Relaxed surfaces of Mg3Co2 (P4132)

Miller indices refer to the conventional cell with roughly a = 6.8 Å. A slab's termination, or an adsorbate's site, needn't be the most stable one. Unless it was free, the lattice is the bulk crystal's, which may come from another functional.

A (210) slab (32 Co and 48 Mg atoms, net moment 49.9 μB), relaxed in r2SCAN:
80
Lattice="6.7808 0 0 0 15.1624 0 0 0 26.1604" pbc="T T F"
Mg 6.065 11.577 7.021
Mg 3.674 0.121 7.145
Mg 1.376 2.526 7.189
Co 6.505 14.239 7.442
Mg 2.198 12.796 7.59
Mg 0.641 6.618 7.945
Mg 4.898 3.941 8.277
Co 5.443 9.148 8.289
Mg 1.685 9.508 8.315
Co 1.431 0.24 8.461
Co 4.13 11.074 8.537
Mg 4.072 6.814 8.627
Co 4.751 13.322 8.672
Mg 5.689 1.008 8.98
Co 2.187 4.701 9.213
Co 0.42 3.194 9.401
Mg 3.042 2.23 9.641
Co 2.992 14.399 9.837
Mg 6.312 10.879 9.961
Mg 0.313 13.641 9.999
Mg 6.304 5.545 10.272
Co 6.294 8.222 10.264
Mg 2.376 11.736 10.307
Mg 3.764 9.252 10.404
Mg 2.001 7.033 10.623
Co 3.833 4.774 10.859
Mg 0.879 1.012 11.031
Co 5.499 3.021 10.987
Mg 4.76 12.841 11.421
Co 1.284 9.626 11.628
Mg 4.326 0.609 11.745
Mg 1.396 3.697 11.672
Co 4.594 7.069 11.718
Co 2.216 13.762 12.093
Co 0.512 11.9 12.313
Mg 5.494 9.762 12.516
Mg 0.326 7.505 12.938
Mg 5.938 4.851 12.983
Co 2.904 8.451 12.954
Mg 3.072 11.278 13.059
Mg 6.462 14.498 13.101
Co 6.294 2.163 13.206
Mg 3.717 3.108 13.223
Mg 2.548 5.763 13.178
Mg 2.104 0.851 13.644
Co 3.903 13.877 13.847
Co 5.607 12.014 14.068
Co 1.204 3.545 14.442
Mg 0.935 10.004 14.415
Co 4.674 0.988 14.532
Mg 4.786 6.917 14.489
Mg 1.37 12.935 14.74
Mg 4.269 9.602 15.13
Co 2.109 7.593 15.174
Co 0.442 5.839 15.302
Mg 5.391 3.581 15.538
Mg 0.374 1.362 15.757
Co 2.903 2.392 15.897
Mg 2.914 5.069 15.888
Mg 5.766 14.04 15.854
Mg 3.703 12.135 16.161
Mg 2.922 14.897 16.199
Co 6.382 11.377 16.324
Mg 6.433 8.384 16.519
Co 3.81 7.42 16.76
Co 5.578 5.913 16.948
Mg 2.299 9.606 17.18
Mg 0.681 3.799 17.534
Co 1.36 12.454 17.489
Co 0.74 14.702 17.623
Co 4.821 10.373 17.7
Mg 5.076 1.106 17.845
Co 2.052 1.466 17.871
Mg 1.508 6.673 17.884
Mg 4.031 3.996 18.216
Mg 5.589 12.98 18.57
Co 3.114 11.537 18.719
Mg 4.766 8.087 18.972
Mg 0.283 10.493 19.015
Mg 2.675 14.199 19.139

A (110) slab (24 Co and 36 Mg atoms, net moment 38.2 μB), relaxed in r2SCAN:
60
Lattice="6.7808 0 0 0 9.5895 0 0 0 28.7043" pbc="T T F"
Mg 1.741 8.95 7.207
Mg 4.165 3.483 7.569
Mg 4.895 0.514 7.951
Mg 3.624 6.533 7.976
Co 6.334 5.509 8.589
Co 2.237 1.655 8.667
Mg 6.518 2.7 9.001
Mg 1.992 4.42 9.042
Co 0.468 0.085 9.232
Co 1.273 7.143 9.18
Mg 5.486 7.641 9.803
Mg 3.062 9.143 9.894
Co 4.607 4.824 10.014
Co 3.945 2.321 10.064
Co 2.927 6.505 10.75
Co 5.566 0.683 10.762
Mg 0.357 5.627 11.148
Mg 1.396 1.557 11.202
Mg 0.862 8.374 11.568
Mg 5.957 3.14 11.874
Mg 2.591 4.051 11.882
Mg 4.289 8.384 12.394
Mg 3.759 1.567 12.809
Mg 4.798 5.621 12.784
Co 6.332 0.676 13.18
Co 2.21 6.505 13.155
Co 1.259 2.411 13.816
Co 0.516 4.787 13.809
Mg 6.478 7.569 14.031
Mg 2.075 9.194 14.016
Mg 5.465 2.793 14.688
Mg 3.088 4.418 14.674
Co 3.906 7.2 14.896
Co 4.649 9.576 14.888
Co 2.941 1.721 15.525
Co 5.6 5.482 15.549
Mg 0.368 0.831 15.895
Mg 1.408 6.366 15.92
Mg 0.898 3.603 16.31
Mg 5.981 7.936 16.822
Mg 2.567 8.847 16.831
Mg 4.252 3.613 17.136
Mg 4.786 0.84 17.503
Mg 3.748 6.36 17.556
Co 2.175 1.715 17.942
Co 6.318 5.482 17.955
Co 0.555 0.076 18.64
Co 1.217 7.163 18.69
Mg 6.452 2.844 18.81
Mg 2.096 4.346 18.902
Co 3.858 2.312 19.472
Co 4.663 4.844 19.524
Mg 5.383 7.567 19.663
Mg 3.127 9.287 19.703
Co 5.628 0.742 20.037
Co 2.943 6.478 20.116
Mg 0.234 5.454 20.728
Mg 1.505 1.883 20.753
Mg 0.774 8.504 21.136
Mg 5.131 3.037 21.497

A (100) slab (16 Co and 24 Mg atoms, net moment 24.9 μB), relaxed in r2SCAN:
40
Lattice="6.7808 0 0 0 6.7808 0 0 0 27.2344" pbc="T T F"
Mg 4.177 1.888 7.141
Mg 2.071 3.699 7.591
Co 3.069 6.286 7.649
Mg 0.219 6.233 7.831
Co 4.457 4.535 8.378
Mg 6.501 2.485 8.781
Co 2.191 1.212 9.025
Mg 4.783 0.292 9.505
Co 3.83 2.839 9.773
Mg 2.301 5.389 9.901
Mg 6.079 4.763 10.493
Co 0.466 0.509 10.752
Mg 1.378 2.999 11.14
Co 5.594 2.155 11.446
Mg 3.051 0.765 11.631
Mg 3.751 4.288 12.164
Co 1.226 5.533 12.436
Mg 5.46 6.45 12.777
Co 6.334 3.886 13.134
Mg 0.868 1.345 13.366
Mg 4.258 2.045 13.869
Co 2.944 6.286 14.1
Mg 2.069 3.721 14.458
Co 4.616 4.638 14.798
Mg 0.361 5.883 15.07
Mg 6.442 2.625 15.603
Co 2.203 1.236 15.789
Mg 4.768 0.391 16.095
Co 3.857 2.882 16.482
Mg 2.688 5.409 16.741
Mg 5.691 4.783 17.333
Co 0.439 0.551 17.462
Mg 1.393 3.098 17.73
Co 5.582 2.179 18.21
Mg 3.11 0.905 18.453
Co 1.066 5.636 18.856
Mg 3.609 3.938 19.404
Co 6.46 3.885 19.586
Mg 5.461 6.472 19.644
Mg 0.787 1.503 20.094

A (310) slab (40 Co and 60 Mg atoms, net moment 62.1 μB), relaxed in r2SCAN:
100
Lattice="6.7808 0 0 0 21.4428 0 0 0 24.899" pbc="T T F"
Mg 6.024 10.925 7.303
Co 1.314 21.426 7.455
Mg 4.882 3.055 7.606
Mg 0.578 5.785 7.576
Mg 6.456 15.832 7.688
Mg 5.325 21.308 7.721
Mg 3.805 14.253 8.009
Mg 0.408 18.908 8.076
Co 5.456 8.211 8.224
Mg 2.007 11.992 8.156
Mg 2.457 16.955 8.188
Mg 4.069 5.855 8.307
Co 0.413 1.961 8.431
Mg 1.553 8.566 8.385
Co 6.409 13.256 8.412
Co 2.771 19.953 8.537
Co 3.998 9.987 8.608
Co 2.118 3.697 8.656
Mg 3.05 1.267 8.836
Co 4.607 12.093 9.375
Co 1.347 14.588 9.362
Mg 4.82 17.983 9.528
Mg 6.33 4.343 9.727
Mg 0.655 21.157 9.879
Co 5.524 1.752 10.079
Co 6.238 7.052 10.078
Mg 6.223 9.8 10.119
Co 3.823 3.564 10.237
Mg 5.496 14.806 10.23
Co 0.539 16.895 10.248
Mg 1.962 5.85 10.266
Mg 3.737 8.049 10.337
Co 2.174 18.679 10.424
Mg 2.421 10.555 10.635
Co 2.957 13.28 10.603
Mg 4.306 20.731 10.551
Mg 0.345 12.435 10.743
Mg 1.304 2.297 10.863
Mg 3.097 16.158 10.93
Co 4.573 5.708 11.318
Co 1.237 8.29 11.576
Mg 6.415 19.225 11.608
Mg 4.773 11.466 12.032
Mg 0.926 14.769 12.122
Co 5.585 16.723 12.109
Co 6.251 0.58 12.197
Co 3.908 18.536 12.227
Mg 3.675 1.543 12.292
Mg 5.882 3.311 12.327
Mg 2.059 20.66 12.365
Mg 5.45 8.288 12.534
Mg 2.491 4.194 12.572
Mg 0.285 5.962 12.607
Co 2.861 6.925 12.702
Co 0.518 10.412 12.672
Co 2.194 12.225 12.79
Mg 4.316 14.178 12.777
Mg 1.383 17.482 12.867
Mg 3.024 9.723 13.291
Co 4.627 20.657 13.323
Co 1.182 1.797 13.581
Mg 4.695 5.208 14.036
Mg 6.488 12.79 13.969
Mg 3.736 16.513 14.156
Mg 0.915 8.216 14.348
Co 6.347 15.668 14.296
Mg 5.811 18.393 14.264
Co 5.565 10.269 14.475
Mg 5.353 1.655 14.632
Mg 0.347 20.899 14.562
Co 0.432 3.941 14.662
Co 3.929 12.053 14.651
Mg 2.106 14.142 14.669
Co 2.847 0.453 14.821
Co 2.134 5.753 14.82
Mg 2.833 19.148 14.78
Mg 4.045 7.791 15.02
Mg 2.94 3.162 15.172
Mg 1.429 10.965 15.371
Co 4.737 14.36 15.537
Co 1.216 16.855 15.524
Mg 6.441 6.238 16.063
Co 5.508 3.808 16.243
Co 0.607 18.961 16.291
Co 6.161 8.995 16.362
Co 3.803 5.544 16.468
Co 3.019 15.692 16.487
Mg 4.943 20.382 16.514
Mg 0.678 1.65 16.592
Mg 5.848 11.993 16.711
Mg 5.397 16.956 16.743
Co 2.066 20.737 16.675
Mg 3.799 10.04 16.823
Mg 0.414 14.694 16.89
Mg 1.935 7.64 17.178
Mg 3.065 13.116 17.211
Mg 3.968 1.72 17.323
Mg 1.492 4.45 17.293
Co 4.704 7.522 17.444
Mg 2.634 18.023 17.596

A (211) slab (32 Co and 48 Mg atoms, net moment 50.6 μB), relaxed in r2SCAN:
80
Lattice="9.5895 0 0 0 11.7447 0 0 0 25.2924" pbc="T T F"
Mg 7.314 3.432 7.029
Mg 7.992 9.895 7.113
Mg 1.166 10.878 7.412
Mg 5.025 7.75 7.724
Co 9.08 1.354 7.757
Mg 4.171 10.533 8.007
Mg 0.691 6.454 8.06
Co 9.56 3.693 8.221
Mg 6.495 0.627 8.382
Co 7.871 7.554 8.432
Co 2.223 4.035 8.741
Co 2.348 8.701 8.744
Mg 3.815 1.761 8.794
Mg 5.252 4.43 9.026
Co 7.891 5.194 9.02
Co 0.022 9.052 9.116
Co 8.872 11.441 9.441
Mg 6.664 9.708 9.575
Mg 1.188 1.83 9.673
Mg 7.953 2.49 9.849
Mg 3.16 6.35 9.794
Mg 2.11 10.926 10.058
Mg 5.982 6.979 10.27
Co 4.053 9.015 10.302
Mg 0.36 4.434 10.617
Co 4.803 11.526 10.597
Mg 8.853 6.952 10.799
Co 3.059 3.596 10.872
Co 7.15 0.158 11.193
Mg 5.457 2.484 11.166
Co 7.209 4.753 11.26
Mg 1.661 8.351 11.361
Co 3.062 1.273 11.649
Mg 8.694 9.656 11.713
Co 4.804 5.164 11.837
Mg 0.392 0.421 12.042
Co 4.135 7.525 12.228
Mg 5.948 9.702 12.333
Mg 2.103 5.737 12.402
Mg 3.193 10.352 12.605
Mg 7.988 2.372 12.688
Mg 6.898 6.987 12.891
Mg 1.154 3.022 12.96
Co 8.929 5.198 13.064
Mg 5.186 0.557 13.25
Co 0.01 7.559 13.456
Mg 3.899 3.068 13.58
Co 7.856 11.451 13.643
Mg 6.456 4.373 13.932
Co 2.415 7.971 14.032
Co 2.356 0.821 14.099
Mg 0.662 10.24 14.126
Co 7.854 9.127 14.42
Mg 4.059 5.771 14.493
Co 0.008 1.197 14.695
Mg 5.155 8.29 14.675
Co 8.848 3.708 14.99
Mg 1.187 5.745 15.023
Mg 6.905 1.797 15.234
Mg 3.158 10.233 15.444
Mg 7.955 6.373 15.498
Mg 5.982 10.894 15.619
Mg 1.869 3.015 15.717
Co 4.077 1.282 15.851
Co 4.817 3.672 16.177
Co 3.096 7.529 16.272
Mg 0.458 8.294 16.266
Co 7.143 4.022 16.549
Mg 8.61 10.963 16.498
Co 7.018 8.688 16.552
Mg 1.7 0.351 16.91
Co 3.076 5.17 16.861
Co 4.765 9.03 17.072
Mg 5.485 6.269 17.232
Mg 8.966 2.191 17.286
Co 4.285 11.369 17.535
Mg 0.23 4.973 17.568
Mg 5.961 1.845 17.88
Mg 3.197 2.828 18.179
Mg 2.519 9.292 18.263
